Relaxed point defects in Si19Te8 (R3c)

Each is one defect in a periodic cell, named by the atoms that it adds and removes. Nearby atoms may have rearranged, and its site needn't be the most stable one. Unless it was free, the lattice is the bulk crystal's, which may come from another functional.

N in place of one Si atom (NSi37Te16, charge +1), relaxed in r2SCAN:
54
Lattice="-7.4274 4.2882 6.1393 -7.4274 -4.2882 -6.1393 0 -8.5764 6.1393" pbc="T T T"
Te -7.272 -4.167 -3.672
Si -10.709 -3.503 -2.337
Si -6.535 -7.508 -2.049
Si -5.32 -1.875 -1.865
Si -9.413 -1.843 -1.18
Si -8.355 -6.466 -0.888
Si -4.995 -4.033 -0.879
Si -12.919 -1.38 -0.475
Si -2.098 -1.157 -0.465
Si -7.301 -10.574 -0.442
Te -7.462 -4.196 -0.038
Te -5.618 -7.564 1.085
Si -9.282 -7.356 1.14
Si -3.735 -4.464 1.112
Si -9.335 -0.954 1.069
Te -5.61 -0.974 1.069
Te -11.069 -4.293 1.345
Si -7.763 -9.154 1.444
Si -2.504 -2.436 1.537
Si -11.577 -1.573 1.527
Si -7.581 -1.856 2.489
Si -5.283 -5.355 2.649
Si -7.367 -4.227 2.922
Si -9.137 -5.817 3.034
Si -7.535 -9.842 3.683
Si -2.587 -1.48 3.723
Si -12.335 -1.572 3.757
Si -5.624 1.164 4.024
Si -3.62 -8.798 4.061
Te -1.856 -5.498 4.109
Te -9.292 0.988 4.133
Te -11.202 -8.557 4.304
Si -12.981 -5.421 4.311
Si -4.267 -6.498 4.498
Te -4.649 -2.731 4.523
Si -7.145 -0.58 4.488
Te -7.473 -7.365 4.577
Te -10.154 -2.779 4.636
Si -10.579 -5.387 5.026
Te -7.243 -4.134 5.588
N -9.93 -5.744 6.731
Si -4.883 -5.716 6.679
Si -7.402 -1.507 6.674
Si -8.699 -7.125 6.915
Si -4.157 -3.48 6.952
Si -9.666 -2.088 7.12
Te -2.781 -7.009 7.565
Te -7.444 1.008 7.694
Te -12.396 -7.155 7.831
Si -9.883 -4.385 7.999
Si -6.59 -6.568 8.097
Si -5.519 -1.881 8.11
Te -7.468 -4.302 9.061
Si -7.453 -4.359 12.031

N in place of one Si atom (NSi37Te16, charge -1), loosely relaxed in r2SCAN:
54
Lattice="-7.4274 4.2882 6.1393 -7.4274 -4.2882 -6.1393 0 -8.5764 6.1393" pbc="T T T"
Te -7.426 -4.249 -3.545
Si -10.649 -3.374 -2.261
Si -5.09 -1.926 -2.235
Si -6.492 -7.43 -2.083
Si -4.54 -3.904 -1.047
Si -8.931 -2.112 -0.961
Si -8.389 -6.47 -0.927
Si -7.405 -10.511 -0.539
Si -12.893 -1.237 -0.47
Si -2.131 -0.996 -0.34
Te -7.394 -4.185 -0.068
Te -5.698 -7.552 0.983
Si -9.369 -7.39 1.058
Si -3.748 -4.398 1.134
Te -11.04 -4.099 1.202
Te -5.664 -0.962 1.23
Si -9.06 -0.661 1.181
Si -7.9 -9.24 1.407
Si -11.439 -1.064 1.504
Si -2.491 -2.377 1.582
Si -5.403 -5.425 2.517
Si -9.44 -5.575 2.598
Si -7.65 -1.893 2.723
Si -7.464 -4.301 2.902
Si -7.342 -9.926 3.58
Si -12.248 -1.481 3.688
Si -2.539 -1.347 3.707
Si -3.596 -8.667 4.138
Si -5.626 1.184 4.065
Te -11.163 -8.504 4.177
Si -13.045 -5.421 4.226
Te -1.932 -5.402 4.185
Te -7.33 -7.514 4.385
Si -4.861 -6.686 4.445
Te -4.668 -2.671 4.547
Te -9.375 1.002 4.465
Te -10.15 -2.785 4.58
Si -10.684 -5.864 4.656
Si -6.653 -0.911 4.66
Te -7.406 -4.385 5.613
Si -0.01 -8.539 6.116
Si -5.163 -5.772 6.601
Si -7.462 -1.337 6.822
Si -9.58 -6.121 6.865
Si -4.302 -3.542 6.983
Si -9.7 -2.01 7.04
N -8.485 -7.473 7.412
Te -11.991 -7.01 7.613
Te -2.864 -6.967 7.575
Te -7.401 1.123 7.678
Si -6.707 -7.15 7.902
Si -9.74 -4.123 8.252
Si -5.937 -2.344 8.285
Te -7.383 -4.391 9.158

N in place of one Si atom (NSi37Te16, charge -3), loosely relaxed in r2SCAN:
54
Lattice="-7.4274 4.2882 6.1393 -7.4274 -4.2882 -6.1393 0 -8.5764 6.1393" pbc="T T T"
Te -7.38 -4.224 -3.626
Si -10.596 -3.758 -2.391
Si -6.461 -7.406 -2.311
Si -5.032 -1.88 -2.243
Si -8.552 -7.031 -1.227
Si -8.963 -2.411 -1.071
Si -4.88 -3.825 -0.855
Si -7.204 -10.438 -0.458
Si -12.899 -1.241 -0.461
Si -2.231 -0.882 -0.218
Te -7.4 -4.306 -0.115
Si -9.309 -7.383 1.039
Si -9.213 -1.138 1.014
Te -5.639 -7.42 1.084
Te -11.062 -4.162 1.132
Te -5.574 -0.993 1.296
Si -3.735 -4.159 1.362
Si -7.693 -9.1 1.471
Si -11.521 -1.018 1.503
N -2.941 -2.886 2.08
Si -9.407 -5.482 2.514
Si -7.625 -1.884 2.641
Si -5.393 -5.281 2.705
Si -7.473 -4.233 3.038
Si -2.771 -1.918 3.434
Si -7.332 -10.103 3.576
Si -12.323 -1.344 3.712
Si -3.539 -8.585 4.128
Si -13.043 -5.326 4.112
Te -9.232 1.135 4.121
Si -5.476 1.148 4.145
Te -11.141 -8.459 4.219
Te -1.793 -5.281 4.292
Si -10.74 -5.587 4.514
Si -7.183 -0.498 4.542
Te -7.436 -7.568 4.561
Si -4.945 -6.707 4.561
Te -10.223 -2.644 4.588
Te -4.826 -2.735 4.692
Te -7.482 -4.315 5.659
Si -4.843 -5.812 6.734
Si -9.777 -5.659 6.658
Si -7.462 -1.204 6.768
Si -8.349 -7.492 7.049
Si -4.248 -3.532 7.039
Si -9.724 -1.787 7.033
Te -7.278 1.225 7.54
Te -2.699 -7.017 7.557
Te -11.993 -6.926 7.58
Si -6.268 -7.067 8.078
Si -9.839 -3.868 8.215
Si -5.928 -2.282 8.215
Te -7.413 -4.262 9.126
Si -7.467 -4.203 12.076

N in place of one Si atom (NSi37Te16, charge -2, atomic moments summing to 0.4 μB), loosely relaxed in r2SCAN:
54
Lattice="-7.4274 4.2882 6.1393 -7.4274 -4.2882 -6.1393 0 -8.5764 6.1393" pbc="T T T"
Te -7.407 -4.269 -3.54
Si -10.639 -3.362 -2.167
Si -5.077 -1.912 -2.209
Si -6.496 -7.429 -2.082
Si -4.502 -3.901 -1.06
Si -8.393 -6.476 -0.92
Si -8.884 -2.119 -0.942
Si -7.401 -10.521 -0.529
Si -12.88 -1.266 -0.483
Si -2.121 -0.992 -0.338
Te -7.392 -4.187 -0.06
Te -5.698 -7.534 0.992
Si -9.367 -7.397 1.07
Si -3.743 -4.397 1.136
Si -9.092 -0.679 1.141
Te -11.066 -4.136 1.184
Te -5.658 -0.976 1.203
Si -7.921 -9.268 1.422
Si -11.455 -1.043 1.496
Si -2.499 -2.366 1.588
Si -5.401 -5.408 2.528
Si -9.446 -5.563 2.592
Si -7.643 -1.869 2.701
Si -7.472 -4.283 2.907
Si -7.321 -9.92 3.598
Si -12.26 -1.472 3.675
Si -2.537 -1.334 3.718
Si -5.601 1.202 4.042
Si -3.584 -8.653 4.14
Te -11.154 -8.501 4.181
Si -13.054 -5.42 4.222
Te -1.926 -5.41 4.189
Te -7.313 -7.505 4.378
Te -9.365 1.019 4.434
Si -4.854 -6.672 4.465
Si -10.697 -5.857 4.638
Te -10.155 -2.781 4.567
Te -4.665 -2.665 4.556
Si -6.645 -0.886 4.638
Te -7.411 -4.379 5.608
Si -5.154 -5.804 6.652
Si -9.619 -6.135 6.839
Si -7.462 -1.348 6.795
Si -4.304 -3.561 6.994
Si -9.702 -2.019 7.033
N -8.545 -7.5 7.339
Te -12.014 -6.994 7.619
Te -2.841 -6.959 7.623
Te -7.41 1.115 7.68
Si -6.791 -7.156 7.921
Si -9.724 -4.135 8.246
Si -5.938 -2.333 8.275
Te -7.363 -4.397 9.163
Si -7.418 -4.264 12.25

N in place of one Si atom (NSi37Te16, atomic moments summing to 0.6 μB), relaxed in r2SCAN:
54
Lattice="-7.4274 4.2882 6.1393 -7.4274 -4.2882 -6.1393 0 -8.5764 6.1393" pbc="T T T"
Te -7.472 -4.298 -3.545
Si -10.714 -3.493 -2.312
Si -6.535 -7.543 -2.066
Si -5.289 -1.973 -2.005
Si -9.418 -1.843 -1.139
Si -8.357 -6.512 -0.888
Si -5.024 -4.06 -0.862
Si -2.087 -1.185 -0.484
Si -7.322 -10.616 -0.423
Si -12.94 -1.361 -0.42
Te -7.486 -4.22 -0.035
Te -5.638 -7.593 1.092
Si -9.285 -7.394 1.138
Si -3.739 -4.494 1.111
Te -5.604 -0.992 1.108
Si -9.321 -0.897 1.089
Te -11.084 -4.363 1.418
Si -7.815 -9.218 1.468
Si -2.533 -2.449 1.521
Si -11.638 -1.052 1.588
Si -7.577 -1.855 2.507
Si -5.301 -5.401 2.628
Si -9.243 -5.738 2.91
Si -7.379 -4.242 2.898
Si -7.526 -9.873 3.711
Si -2.471 -1.416 3.66
Si -12.358 -1.572 3.758
Si -3.608 -8.842 4.023
Te -1.865 -5.545 4.108
Te -9.264 0.967 4.146
Si -5.62 1.171 4.064
Te -11.208 -8.556 4.323
Si -12.978 -5.463 4.326
Te -7.43 -7.391 4.542
Si -4.306 -6.556 4.487
Te -4.61 -2.693 4.525
Si -7.107 -0.607 4.514
Te -10.154 -2.768 4.604
Si -10.539 -5.381 5.001
Te -7.186 -4.13 5.545
Si -7.471 4.2 6.087
N -9.777 -5.688 6.653
Si -4.871 -5.74 6.666
Si -7.388 -1.503 6.7
Si -8.611 -7.112 6.853
Si -4.157 -3.509 6.924
Si -9.657 -2.107 7.096
Te -2.783 -7.01 7.584
Te -7.438 0.991 7.691
Te -12.309 -7.092 7.772
Si -9.802 -4.401 7.97
Si -6.555 -6.592 8.101
Si -5.499 -1.937 8.121
Te -7.439 -4.329 9.058
